Relaxed structures from a DFT study of interstitial H in amorphous Ga2O3

They can include metastable forms and reference structures, such as a clean host or a free molecule. Learned potentials proposed many of the starting structures, and made any amorphous part.

A periodic cell (Ga72HO108, charge +1), relaxed in HSE06:
181
Lattice="12.8654 0 0 0 12.8654 0 0 0 12.8654" pbc="T T T"
O 2.199 9.502 0.001
O 12.736 12.035 0.054
Ga 10.716 6.22 0.182
O 5.001 11.176 0.202
O 6.462 7.114 0.284
Ga 5.844 4.233 0.374
Ga 6.836 11.207 0.43
O 3.381 0.94 0.535
O 12.144 9.302 0.469
O 1.791 6.274 0.601
Ga 6.994 1.341 0.747
Ga 7.959 6.353 0.855
Ga 1.926 2.048 1.021
Ga 2.243 8.003 1.019
Ga 11.328 11.173 1.029
O 2.57 3.835 1.095
O 9.762 10.052 1.095
Ga 5.327 8.177 1.208
O 8.339 2.368 1.449
O 12.767 4.139 1.436
Ga 4.322 12.433 1.372
Ga 11.431 1.45 1.717
O 10.549 12.714 1.834
O 5.848 0.536 1.978
O 0.4 1.442 2.007
O 11.026 6.265 1.963
O 3.748 7.743 2.012
Ga 1.472 5.179 2.069
O 7.608 11.449 2.147
O 5.482 4.071 2.189
O 6.125 9.426 2.246
Ga 12.296 8.927 2.311
O 8.361 5.568 2.449
Ga 8.493 9.872 2.509
O 1.172 8.364 2.565
O 10.679 2.838 2.675
O 12.24 10.766 2.695
Ga 11.587 4.62 2.814
O 8.471 8.059 2.791
O 3.778 11.509 2.85
O 2.687 2.225 3.023
Ga 3.808 3.715 2.964
O 5.9 6.683 3.107
O 3.022 5.382 3.246
Ga 6.825 4.938 3.287
Ga 9.984 6.885 3.429
Ga 8.998 2.476 3.489
Ga 9.85 12.335 3.533
Ga 6.772 12.708 3.463
O 0.339 5.371 3.571
Ga 1.083 1.698 3.707
Ga 4.141 6.887 3.672
O 11.232 8.333 3.679
O 8.481 0.658 3.761
Ga 5.328 9.87 3.831
O 7.41 3.28 3.938
O 9.432 10.601 3.973
Ga 2.015 8.876 4.135
O 10.515 5.205 4.216
Ga 7.324 7.441 4.175
Ga 2.734 11.89 4.24
O 1.194 0.002 4.305
O 3.863 8.84 4.338
Ga 12.711 11.502 4.349
O 11.329 0.04 4.49
O 6.066 11.37 4.607
O 1.531 10.516 4.692
O 5.791 0.914 4.784
O 4.529 3.626 4.764
O 12.834 2.5 4.902
O 7.178 5.767 5.025
O 6.486 8.809 5.015
Ga 6.097 2.637 5.066
O 9.287 7.671 5.146
Ga 10.353 9.368 5.06
Ga 0.684 6.096 5.232
O 9.949 2.688 5.29
O 1.729 7.589 5.396
O 4.144 6.497 5.545
Ga 11.34 1.527 5.606
O 11.847 10.423 5.663
Ga 10.601 4.445 5.87
O 1.781 4.669 5.944
Ga 3.668 4.775 5.941
O 3.57 12.127 5.872
Ga 5.415 12.437 6.041
O 12.086 6.292 6.311
Ga 0.713 3.284 6.447
O 6.764 3.267 6.615
Ga 7.559 4.93 6.595
Ga 3.268 7.724 6.682
Ga 6.43 8.819 6.814
O 9.55 9.608 6.821
H 9.227 10.581 6.83
O 9.331 5.326 6.855
Ga 9.253 7.194 6.937
O 11.857 3.64 7.02
O 1.508 1.819 7.171
Ga 2.532 11.316 7.183
O 8.804 11.942 7.181
O 11.584 0.724 7.298
O 2.971 9.509 7.278
Ga 12.446 10.431 7.404
O 6.213 0.085 7.573
O 7.567 7.596 7.555
O 5.992 10.417 7.559
O 4.179 4.575 7.677
O 0.82 11.787 7.655
O 4.996 8.024 7.789
O 0.206 8.764 7.874
Ga 12.18 7.05 7.996
O 2.384 6.899 8.145
Ga 10.124 12.759 8.06
Ga 5.773 3.587 8.203
O 4.636 2.069 8.287
Ga 2.877 2.329 8.335
O 6.791 5.182 8.252
O 10.422 7.683 8.294
Ga 7.353 11.576 8.287
Ga 0.294 0.836 8.543
O 3.643 11.672 8.609
Ga 4.391 9.848 8.708
O 11.011 10.915 8.664
Ga 6.136 6.799 8.792
Ga 9.806 9.352 8.848
Ga 11.619 3.857 8.906
O 2.131 3.84 9.058
O 12.377 5.562 9.111
Ga 1.706 8.425 9.066
Ga 3.146 5.466 9.166
Ga 5.953 0.938 9.252
O 6.925 2.554 9.341
O 9.888 3.866 9.317
O 8.16 10.016 9.288
O 9.573 0.869 9.469
O 12.702 2.468 9.472
O 2.05 1.083 9.557
Ga 8.754 2.572 9.702
O 4.77 6.076 9.894
O 3.049 9.231 9.946
O 7.244 12.542 9.898
Ga 3.17 12.579 10.106
O 0.416 7.767 10.191
O 12.431 12.843 10.154
O 5.298 10.228 10.347
O 6.703 7.631 10.385
Ga 6.92 9.447 10.547
Ga 11.416 11.302 10.49
O 4.659 0.675 10.645
Ga 1.397 2.911 10.586
Ga 0.388 5.976 10.748
O 2.257 5.839 10.833
O 10.404 9.152 10.858
O 12.856 10.223 10.884
Ga 8.678 0.135 11.108
O 3.147 3.224 11.428
O 0.281 4.225 11.429
O 8.656 2.098 11.514
Ga 5.327 6.876 11.527
Ga 12.155 8.569 11.483
O 2.671 11.538 11.495
Ga 3.826 9.941 11.642
O 10.111 11.887 11.602
Ga 12.513 0.705 11.836
Ga 4.22 1.856 11.967
O 12.042 6.769 12.005
O 1.063 1.815 12.171
O 7.606 9.834 12.233
Ga 1.113 10.816 12.216
O 4.487 8.347 12.348
Ga 2.852 4.938 12.354
Ga 9.336 9.169 12.398
O 4.642 5.373 12.511
O 7.512 12.78 12.599
O 5.796 2.468 12.69
Ga 12.061 3.587 12.701
O 10.383 4.42 12.701
O 11.354 1.858 12.758
Ga 8.871 3.354 12.831
O 7.576 4.705 12.794
O 9.266 7.32 12.816

A periodic cell (Ga72HO108, charge +1), relaxed in r2SCAN:
181
Lattice="12.8654 0 0 0 12.8654 0 0 0 12.8654" pbc="T T T"
O 2.208 9.515 0.017
O 12.745 12.035 0.069
Ga 10.746 6.231 0.191
O 5.011 11.202 0.175
O 6.495 7.154 0.279
Ga 5.884 4.277 0.381
Ga 6.847 11.227 0.416
O 3.404 0.958 0.529
O 12.138 9.296 0.484
O 1.795 6.276 0.62
Ga 7.005 1.366 0.766
Ga 1.935 2.043 1.018
Ga 7.988 6.467 0.966
Ga 2.227 8.014 1.033
Ga 11.322 11.179 1.022
O 2.583 3.837 1.103
O 9.754 10.076 1.102
Ga 5.327 8.18 1.213
Ga 4.334 12.443 1.367
O 8.365 2.383 1.459
O 12.793 4.142 1.478
Ga 11.425 1.439 1.738
O 10.519 12.716 1.815
O 5.843 0.573 1.987
O 0.404 1.428 2.005
O 11.03 6.26 1.98
O 3.739 7.764 2.024
Ga 1.485 5.197 2.109
O 7.614 11.488 2.135
O 5.493 4.064 2.19
O 6.104 9.476 2.217
Ga 12.262 8.924 2.334
O 8.386 5.558 2.517
Ga 8.451 9.876 2.493
O 8.413 8.044 2.644
O 1.144 8.353 2.578
O 10.688 2.847 2.691
O 12.222 10.772 2.7
O 3.786 11.51 2.845
Ga 11.611 4.618 2.857
O 2.703 2.209 3.023
Ga 3.82 3.705 2.964
O 5.905 6.7 3.066
Ga 6.808 4.923 3.307
O 3.04 5.379 3.262
Ga 9.942 6.86 3.424
Ga 9.003 2.486 3.504
Ga 9.829 12.329 3.523
Ga 6.767 12.731 3.475
O 0.342 5.408 3.619
Ga 1.085 1.713 3.7
Ga 4.152 6.902 3.676
O 11.195 8.331 3.722
O 8.478 0.672 3.773
Ga 5.309 9.888 3.814
O 7.405 3.265 3.95
O 9.396 10.593 3.967
Ga 1.997 8.884 4.138
Ga 7.337 7.426 4.179
Ga 2.744 11.9 4.243
O 1.21 0.033 4.341
O 10.543 5.207 4.254
Ga 12.718 11.552 4.326
O 11.332 0.101 4.418
O 3.847 8.857 4.359
O 6.076 11.372 4.597
O 1.524 10.534 4.685
O 5.786 0.914 4.813
O 4.525 3.618 4.778
O 12.82 2.533 4.874
O 7.029 5.737 5.044
O 9.108 7.525 5.022
O 6.458 8.808 4.977
Ga 6.105 2.636 5.109
Ga 10.372 9.429 5.071
O 9.935 2.707 5.324
Ga 0.622 6.143 5.304
O 1.705 7.614 5.419
O 4.145 6.516 5.548
Ga 11.33 1.535 5.597
O 11.824 10.545 5.644
Ga 10.581 4.464 5.901
Ga 3.662 4.792 5.933
O 3.581 12.119 5.878
O 1.769 4.708 5.97
Ga 5.435 12.4 6.062
Ga 0.731 3.284 6.405
O 12.044 6.334 6.425
O 6.776 3.298 6.647
Ga 7.52 5.013 6.615
Ga 3.256 7.741 6.678
Ga 6.419 8.832 6.781
O 9.791 9.182 6.802
Ga 9.316 7.316 6.917
O 11.868 3.633 7.019
O 9.327 5.343 6.95
O 8.824 11.973 7.118
O 1.5 1.83 7.177
Ga 2.527 11.339 7.191
O 11.597 0.738 7.288
O 2.927 9.521 7.309
Ga 12.416 10.479 7.378
O 7.533 7.553 7.483
O 5.986 10.453 7.503
O 6.23 0.105 7.58
O 4.172 4.598 7.683
O 0.818 11.825 7.668
O 4.982 8.056 7.79
O 0.177 8.822 7.837
Ga 10.116 12.756 8.019
O 2.37 6.919 8.145
Ga 5.754 3.602 8.212
Ga 12.129 7.108 8.151
Ga 7.419 11.58 8.225
O 4.628 2.078 8.299
Ga 2.869 2.363 8.333
O 6.827 5.172 8.331
Ga 0.299 0.785 8.545
H 9.489 4.561 8.595
O 10.344 7.533 8.572
O 10.997 10.925 8.65
O 3.649 11.694 8.616
Ga 9.82 9.342 8.733
Ga 4.388 9.855 8.71
Ga 6.143 6.823 8.784
Ga 11.759 3.822 8.876
Ga 1.683 8.482 9.022
O 2.094 3.861 9.074
O 9.862 3.848 9.163
Ga 3.136 5.499 9.172
O 12.345 5.51 9.178
O 8.175 10.005 9.221
Ga 5.947 0.906 9.255
O 6.894 2.554 9.364
O 9.64 0.922 9.457
O 12.664 2.412 9.543
O 2.055 1.109 9.57
Ga 8.686 2.5 9.697
O 4.772 6.099 9.89
O 7.31 12.552 9.879
O 3.031 9.237 9.96
O 0.314 7.725 10.051
Ga 3.173 12.596 10.121
O 12.459 12.785 10.152
O 5.31 10.241 10.333
O 6.724 7.65 10.374
Ga 6.949 9.473 10.515
Ga 11.411 11.233 10.492
Ga 1.427 2.878 10.619
O 4.683 0.669 10.663
Ga 0.41 5.966 10.773
O 2.273 5.889 10.853
O 10.45 9.258 10.898
O 0.049 10.194 10.874
Ga 8.716 0.14 11.122
O 3.173 3.238 11.427
O 8.717 2.156 11.509
O 0.342 4.218 11.475
Ga 5.35 6.9 11.525
Ga 12.164 8.572 11.479
O 2.686 11.558 11.515
Ga 3.837 9.954 11.647
O 10.185 11.972 11.631
Ga 12.474 0.685 11.825
Ga 4.26 1.879 11.973
O 12.108 6.787 12.042
O 1.058 1.785 12.178
O 7.632 9.873 12.203
Ga 1.126 10.831 12.229
O 4.489 8.356 12.348
Ga 2.864 4.954 12.372
Ga 9.354 9.18 12.41
O 4.659 5.401 12.522
O 7.523 12.819 12.589
O 5.841 2.507 12.675
Ga 12.101 3.577 12.736
O 10.429 4.436 12.659
O 11.352 1.864 12.774
O 9.297 7.33 12.8
Ga 8.893 3.402 12.862
O 7.621 4.77 12.855

A periodic cell (Ga72HO108, charge +1), relaxed in HSE06:
181
Lattice="12.8654 0 0 0 12.8654 0 0 0 12.8654" pbc="T T T"
O 7.611 4.778 0.022
O 2.209 9.512 0.018
O 12.75 12.03 0.065
Ga 10.726 6.232 0.198
O 5.016 11.213 0.168
O 6.472 7.149 0.296
Ga 5.875 4.279 0.397
Ga 6.848 11.228 0.41
O 3.409 0.969 0.524
O 12.156 9.289 0.511
O 1.787 6.282 0.626
Ga 7.003 1.363 0.752
Ga 1.936 2.05 1.004
Ga 7.972 6.491 0.983
Ga 2.218 8.019 1.042
Ga 11.358 11.169 1.047
O 2.565 3.843 1.1
O 9.778 10.089 1.096
Ga 5.306 8.193 1.209
O 8.36 2.381 1.446
Ga 4.331 12.447 1.357
O 12.78 4.146 1.473
Ga 11.435 1.446 1.726
O 10.558 12.712 1.83
O 5.856 0.555 1.971
O 0.41 1.444 1.997
O 11.011 6.249 1.986
O 3.732 7.74 2.014
Ga 1.483 5.196 2.105
O 7.613 11.464 2.13
O 5.487 4.071 2.204
O 6.069 9.482 2.213
Ga 12.272 8.916 2.353
O 8.373 5.593 2.537
Ga 8.494 9.884 2.489
O 8.404 8.067 2.65
O 1.152 8.361 2.597
O 10.686 2.838 2.688
O 12.235 10.76 2.723
O 3.756 11.542 2.825
Ga 11.613 4.62 2.856
O 2.698 2.224 3.023
Ga 3.817 3.709 2.98
O 5.901 6.702 3.08
Ga 6.804 4.933 3.316
O 3.037 5.377 3.261
Ga 9.93 6.843 3.429
Ga 8.997 2.473 3.478
Ga 9.849 12.335 3.525
Ga 6.773 12.719 3.457
O 0.345 5.41 3.613
O 8.484 0.661 3.746
Ga 1.088 1.71 3.691
Ga 4.148 6.901 3.675
O 11.179 8.328 3.719
Ga 5.328 9.869 3.827
O 7.42 3.277 3.944
O 9.422 10.602 3.963
Ga 7.333 7.427 4.179
Ga 2.011 8.891 4.153
Ga 2.747 11.913 4.238
O 1.208 0.032 4.323
O 10.554 5.19 4.26
O 3.855 8.849 4.335
Ga 12.733 11.542 4.343
O 11.338 0.072 4.448
O 6.05 11.385 4.587
O 1.544 10.542 4.692
O 5.815 0.933 4.793
O 4.523 3.619 4.788
O 12.825 2.514 4.878
O 9.096 7.486 5.014
O 6.47 8.81 4.992
Ga 6.115 2.655 5.097
O 7.007 5.739 5.052
Ga 10.396 9.44 5.065
O 9.936 2.67 5.317
Ga 0.63 6.147 5.298
O 1.709 7.621 5.425
O 4.123 6.517 5.549
Ga 11.342 1.517 5.598
O 11.857 10.518 5.66
Ga 10.541 4.414 5.886
Ga 3.657 4.795 5.939
O 3.577 12.151 5.871
O 1.765 4.704 5.965
Ga 5.424 12.444 6.031
Ga 0.724 3.286 6.399
O 12.064 6.369 6.416
O 6.773 3.313 6.639
Ga 7.504 5.034 6.626
Ga 3.252 7.739 6.694
Ga 6.423 8.807 6.794
O 9.757 9.179 6.763
O 9.319 5.326 6.942
Ga 9.316 7.305 6.899
O 11.866 3.657 7.01
O 8.83 11.962 7.149
O 1.494 1.844 7.183
Ga 2.549 11.339 7.187
O 11.596 0.738 7.295
O 2.981 9.533 7.279
Ga 12.449 10.473 7.396
O 7.54 7.526 7.48
O 6.008 10.412 7.543
O 6.213 0.079 7.569
O 4.165 4.595 7.685
O 0.838 11.822 7.661
O 4.989 8.031 7.795
O 0.201 8.82 7.877
Ga 10.117 12.765 8.03
Ga 12.134 7.113 8.129
Ga 5.746 3.596 8.198
O 2.376 6.922 8.164
Ga 7.409 11.57 8.228
O 4.622 2.075 8.281
Ga 2.865 2.356 8.337
O 6.808 5.167 8.336
Ga 0.301 0.791 8.549
O 10.355 7.561 8.535
H 9.497 4.553 8.576
O 11.01 10.91 8.644
O 3.656 11.69 8.619
Ga 9.81 9.361 8.675
Ga 4.402 9.855 8.704
Ga 6.132 6.813 8.799
Ga 11.765 3.84 8.868
O 2.109 3.853 9.086
Ga 1.686 8.457 9.069
Ga 5.943 0.907 9.235
O 9.866 3.852 9.156
Ga 3.135 5.492 9.185
O 12.344 5.532 9.175
O 8.189 10 9.235
O 6.892 2.549 9.342
O 9.618 0.936 9.446
O 12.672 2.425 9.521
O 2.053 1.1 9.564
Ga 8.679 2.512 9.693
O 4.762 6.099 9.905
O 3.039 9.248 9.948
O 7.299 12.558 9.865
O 0.332 7.731 10.106
Ga 3.177 12.595 10.116
O 12.442 12.789 10.146
O 5.318 10.221 10.335
O 6.719 7.64 10.381
Ga 6.957 9.46 10.517
Ga 11.404 11.22 10.493
O 4.675 0.689 10.646
Ga 1.418 2.885 10.621
Ga 0.394 5.967 10.787
O 2.256 5.867 10.86
O 10.467 9.261 10.928
O 0.045 10.2 10.892
Ga 8.705 0.143 11.105
O 3.159 3.235 11.442
O 8.702 2.172 11.5
O 0.305 4.21 11.458
Ga 5.345 6.897 11.535
Ga 12.166 8.576 11.506
O 2.694 11.551 11.506
Ga 3.845 9.953 11.637
O 10.171 11.981 11.597
Ga 12.474 0.679 11.82
Ga 4.26 1.885 11.968
O 12.084 6.783 12.05
O 1.056 1.78 12.167
O 7.637 9.871 12.204
Ga 1.138 10.831 12.226
O 4.489 8.36 12.342
Ga 2.862 4.955 12.379
Ga 9.359 9.189 12.414
O 4.655 5.391 12.521
O 7.527 12.817 12.583
O 5.834 2.513 12.684
Ga 12.083 3.584 12.736
O 10.413 4.437 12.667
O 11.361 1.864 12.769
O 9.287 7.34 12.823
Ga 8.875 3.412 12.856

A periodic cell (Ga72HO108, charge +1), relaxed in r2SCAN:
181
Lattice="12.8654 0 0 0 12.8654 0 0 0 12.8654" pbc="T T T"
O 7.624 4.782 0.034
O 2.266 9.489 0.023
Ga 8.903 3.442 0.055
O 5.041 11.237 0.097
O 0.009 12.054 0.141
Ga 10.762 6.222 0.194
O 6.505 7.146 0.272
Ga 5.883 4.275 0.392
Ga 6.858 11.176 0.437
O 3.416 0.973 0.509
O 12.205 9.326 0.465
O 1.782 6.265 0.616
Ga 7.017 1.363 0.698
Ga 1.947 2.046 1.033
Ga 7.996 6.506 1.006
Ga 2.213 7.994 1.044
Ga 11.325 11.243 0.964
O 2.599 3.836 1.102
O 9.811 10.057 1.11
Ga 5.319 8.168 1.185
Ga 4.334 12.44 1.316
O 8.363 2.352 1.456
O 12.801 4.125 1.491
Ga 11.438 1.459 1.758
O 10.522 12.743 1.835
O 5.878 0.526 1.903
O 0.409 1.445 2.021
O 11.036 6.254 1.982
O 3.743 7.727 1.996
Ga 1.492 5.186 2.109
O 6.054 9.525 2.134
O 7.662 11.471 2.116
O 5.499 4.059 2.198
Ga 12.261 8.972 2.321
O 8.399 5.578 2.547
Ga 8.527 9.88 2.496
O 8.393 8.058 2.604
O 1.138 8.371 2.572
O 10.676 2.864 2.684
O 12.199 10.809 2.693
O 3.764 11.526 2.794
Ga 11.625 4.619 2.867
O 2.699 2.213 3.03
Ga 3.822 3.706 2.967
O 5.913 6.707 3.054
Ga 6.812 4.93 3.321
O 3.044 5.379 3.262
Ga 9.959 6.845 3.434
Ga 6.79 12.737 3.416
Ga 9.018 2.485 3.543
O 0.356 5.417 3.618
Ga 9.854 12.344 3.551
Ga 1.076 1.735 3.724
Ga 4.156 6.903 3.665
O 11.196 8.343 3.697
O 8.481 0.667 3.78
Ga 5.308 9.892 3.764
O 7.418 3.274 3.947
O 9.413 10.607 3.982
Ga 1.996 8.891 4.131
Ga 7.345 7.419 4.171
Ga 2.723 11.909 4.195
O 1.198 0.042 4.332
O 10.573 5.208 4.266
O 3.848 8.866 4.313
Ga 12.708 11.563 4.328
O 11.331 0.116 4.475
O 6.068 11.389 4.535
O 5.747 0.951 4.687
O 1.518 10.542 4.665
O 4.526 3.631 4.78
O 12.805 2.54 4.899
O 6.455 8.819 4.936
O 9.108 7.57 4.99
Ga 6.105 2.648 5.09
O 7.015 5.74 5.06
Ga 10.38 9.418 5.064
O 9.922 2.71 5.326
Ga 0.627 6.148 5.306
O 1.702 7.628 5.416
O 4.136 6.53 5.538
O 11.83 10.536 5.648
Ga 11.313 1.553 5.669
O 3.558 12.14 5.835
Ga 10.584 4.471 5.926
Ga 3.664 4.803 5.934
Ga 5.395 12.463 5.937
O 1.771 4.713 5.976
Ga 0.703 3.318 6.439
O 12.06 6.338 6.435
O 6.787 3.272 6.638
Ga 7.568 4.974 6.62
Ga 3.237 7.741 6.677
Ga 6.381 8.789 6.738
O 9.765 9.195 6.784
O 9.329 5.418 6.852
Ga 9.305 7.317 6.909
O 11.843 3.615 7.031
O 8.821 11.972 7.144
O 1.452 1.827 7.169
Ga 2.535 11.356 7.175
O 2.946 9.539 7.283
O 6.241 0.121 7.433
O 11.521 0.744 7.381
Ga 12.443 10.473 7.374
O 7.524 7.572 7.482
O 5.955 10.41 7.472
O 4.184 4.622 7.681
O 0.822 11.833 7.664
O 4.968 8.033 7.782
O 0.183 8.822 7.846
O 2.364 6.924 8.145
Ga 7.352 11.529 8.108
Ga 10.101 12.679 8.129
O 4.579 2.08 8.156
Ga 5.759 3.605 8.191
Ga 12.114 7.071 8.177
Ga 2.823 2.353 8.31
O 6.82 5.157 8.309
Ga 0.262 0.818 8.567
O 10.344 7.566 8.57
O 3.668 11.707 8.608
Ga 9.811 9.356 8.688
Ga 4.391 9.844 8.681
O 11.01 10.918 8.683
Ga 6.146 6.797 8.761
Ga 11.562 3.78 8.913
Ga 1.676 8.476 9.031
Ga 5.801 0.923 9.086
O 9.793 3.643 9.1
O 2.1 3.864 9.057
Ga 3.138 5.499 9.167
O 12.298 5.459 9.188
O 8.185 10.023 9.224
O 6.841 2.468 9.354
O 12.665 2.438 9.548
O 9.391 0.647 9.63
O 2.026 1.1 9.555
Ga 8.655 2.454 9.716
O 6.915 12.371 9.806
O 4.776 6.092 9.885
O 3.053 9.237 9.939
O 0.301 7.704 10.035
Ga 3.123 12.586 10.114
O 12.421 12.785 10.17
O 5.363 10.23 10.316
H 6.269 11.796 10.27
O 6.754 7.594 10.363
Ga 6.993 9.391 10.506
Ga 11.471 11.178 10.529
O 4.621 0.708 10.597
Ga 1.402 2.901 10.601
Ga 0.387 5.936 10.745
O 2.262 5.898 10.837
O 10.497 9.319 10.935
O 0.127 10.176 10.883
O 3.165 3.258 11.401
Ga 9.052 0.271 11.465
O 0.378 4.228 11.522
Ga 5.366 6.866 11.515
Ga 12.201 8.563 11.49
O 2.703 11.536 11.515
O 8.744 2.164 11.583
Ga 3.851 9.938 11.63
Ga 12.543 0.653 11.861
Ga 4.248 1.899 11.941
O 10.437 11.974 11.881
O 12.116 6.784 12.041
O 1.084 1.799 12.181
O 7.669 9.861 12.187
O 4.533 8.353 12.305
Ga 1.162 10.799 12.284
Ga 2.849 4.955 12.357
Ga 9.385 9.158 12.43
O 4.655 5.392 12.522
O 7.582 12.775 12.54
O 5.843 2.51 12.643
Ga 12.115 3.557 12.744
O 10.451 4.427 12.682
O 11.374 1.835 12.777
O 9.312 7.32 12.798

A periodic cell (Ga72HO108, charge +1), relaxed in HSE06:
181
Lattice="12.8654 0 0 0 12.8654 0 0 0 12.8654" pbc="T T T"
O 2.265 9.48 0.017
Ga 8.889 3.461 0.053
O 7.618 4.798 0.073
O 5.056 11.252 0.092
O 0.023 12.048 0.141
Ga 10.745 6.225 0.201
O 6.486 7.145 0.289
Ga 5.879 4.285 0.409
Ga 6.869 11.196 0.415
O 3.422 0.987 0.506
O 12.211 9.321 0.485
O 1.777 6.269 0.625
Ga 7.016 1.37 0.692
Ga 1.949 2.054 1.022
Ga 7.984 6.548 1.039
Ga 11.352 11.236 0.977
O 2.586 3.842 1.102
Ga 2.208 7.997 1.053
O 9.822 10.074 1.102
Ga 5.3 8.187 1.178
Ga 4.337 12.447 1.306
O 8.362 2.357 1.446
O 12.793 4.124 1.49
Ga 11.448 1.465 1.752
O 10.555 12.741 1.846
O 5.89 0.52 1.89
O 0.416 1.456 2.015
O 11.018 6.236 1.988
O 3.74 7.707 1.987
Ga 1.492 5.183 2.109
O 6.025 9.525 2.139
O 7.654 11.452 2.104
O 5.495 4.063 2.212
Ga 12.269 8.968 2.335
Ga 8.549 9.886 2.486
O 8.389 5.612 2.575
O 8.376 8.076 2.599
O 1.145 8.38 2.584
O 10.677 2.853 2.688
O 12.204 10.799 2.707
O 3.733 11.56 2.771
Ga 11.63 4.616 2.868
O 2.692 2.228 3.032
Ga 3.82 3.709 2.983
O 5.91 6.702 3.07
Ga 6.809 4.934 3.333
O 3.043 5.377 3.262
Ga 9.957 6.819 3.445
Ga 6.793 12.725 3.399
Ga 9.011 2.468 3.519
Ga 9.869 12.341 3.549
O 0.359 5.416 3.616
Ga 1.078 1.728 3.718
Ga 4.154 6.899 3.664
O 11.181 8.337 3.687
O 8.487 0.653 3.751
Ga 5.328 9.867 3.781
O 7.43 3.281 3.944
O 9.427 10.608 3.972
Ga 2.008 8.893 4.14
Ga 7.346 7.415 4.167
Ga 2.722 11.917 4.187
O 1.192 0.037 4.318
O 10.589 5.189 4.276
O 3.855 8.854 4.293
Ga 12.719 11.549 4.338
O 11.331 0.083 4.5
O 6.045 11.396 4.521
O 5.773 0.962 4.674
O 1.533 10.545 4.662
O 4.524 3.63 4.789
O 12.806 2.514 4.904
O 6.467 8.813 4.95
O 9.103 7.542 4.978
Ga 6.113 2.659 5.082
O 7 5.74 5.068
Ga 10.393 9.42 5.052
O 9.919 2.668 5.32
Ga 0.629 6.153 5.306
O 1.708 7.631 5.418
O 4.119 6.529 5.541
Ga 11.32 1.527 5.668
O 11.854 10.507 5.656
O 3.554 12.16 5.825
Ga 10.536 4.412 5.913
Ga 3.659 4.803 5.941
Ga 5.386 12.488 5.911
O 1.765 4.709 5.972
Ga 0.692 3.318 6.429
O 12.081 6.384 6.434
O 6.779 3.287 6.631
Ga 7.548 4.995 6.633
Ga 3.234 7.739 6.687
Ga 6.39 8.767 6.75
O 9.733 9.192 6.747
O 9.319 5.403 6.838
Ga 9.309 7.304 6.893
O 11.839 3.64 7.019
O 1.446 1.844 7.177
Ga 2.553 11.356 7.169
O 8.827 11.97 7.172
O 2.993 9.549 7.253
O 6.224 0.106 7.419
O 11.52 0.745 7.388
Ga 12.469 10.47 7.383
O 7.531 7.544 7.479
O 5.972 10.382 7.487
O 4.175 4.613 7.685
O 0.839 11.829 7.651
O 4.979 8.016 7.788
O 0.203 8.827 7.881
Ga 7.343 11.527 8.101
Ga 10.105 12.685 8.146
O 4.573 2.077 8.155
Ga 5.752 3.595 8.183
O 2.373 6.928 8.16
Ga 12.117 7.081 8.167
Ga 2.819 2.353 8.317
O 6.801 5.151 8.318
O 10.352 7.595 8.538
Ga 0.264 0.829 8.571
Ga 9.798 9.377 8.631
O 3.67 11.703 8.609
Ga 4.401 9.841 8.668
O 11.017 10.911 8.679
Ga 6.139 6.79 8.777
Ga 11.567 3.795 8.903
Ga 5.796 0.918 9.075
O 9.804 3.629 9.098
O 2.115 3.859 9.075
Ga 1.677 8.454 9.067
Ga 3.137 5.495 9.18
O 12.292 5.478 9.188
O 8.19 10.014 9.222
O 6.843 2.457 9.336
O 2.023 1.092 9.55
O 12.671 2.451 9.531
O 9.373 0.648 9.635
Ga 8.653 2.457 9.711
O 6.876 12.349 9.787
O 4.767 6.096 9.899
O 3.059 9.242 9.924
O 0.308 7.709 10.073
Ga 3.127 12.588 10.11
H 6.229 11.763 10.23
O 12.413 12.789 10.165
O 5.367 10.215 10.31
O 6.749 7.591 10.369
Ga 7.001 9.386 10.502
Ga 11.472 11.17 10.533
O 4.612 0.727 10.589
Ga 1.393 2.908 10.606
Ga 0.372 5.937 10.757
O 2.246 5.883 10.844
O 0.127 10.181 10.9
O 10.512 9.333 10.964
O 3.151 3.258 11.42
Ga 9.08 0.298 11.477
O 0.347 4.222 11.511
Ga 5.366 6.867 11.525
Ga 12.202 8.569 11.512
O 2.715 11.526 11.503
O 8.753 2.185 11.577
Ga 3.853 9.931 11.609
Ga 12.541 0.644 11.863
Ga 4.25 1.91 11.939
O 10.46 12.003 11.877
O 12.095 6.786 12.047
O 1.079 1.794 12.174
O 7.676 9.867 12.179
O 4.535 8.36 12.297
Ga 1.177 10.8 12.282
Ga 2.849 4.959 12.365
Ga 9.388 9.167 12.433
O 4.654 5.386 12.52
O 7.604 12.792 12.537
O 5.841 2.522 12.65
Ga 12.101 3.563 12.747
O 10.441 4.432 12.69
O 11.383 1.836 12.777
O 9.304 7.334 12.821
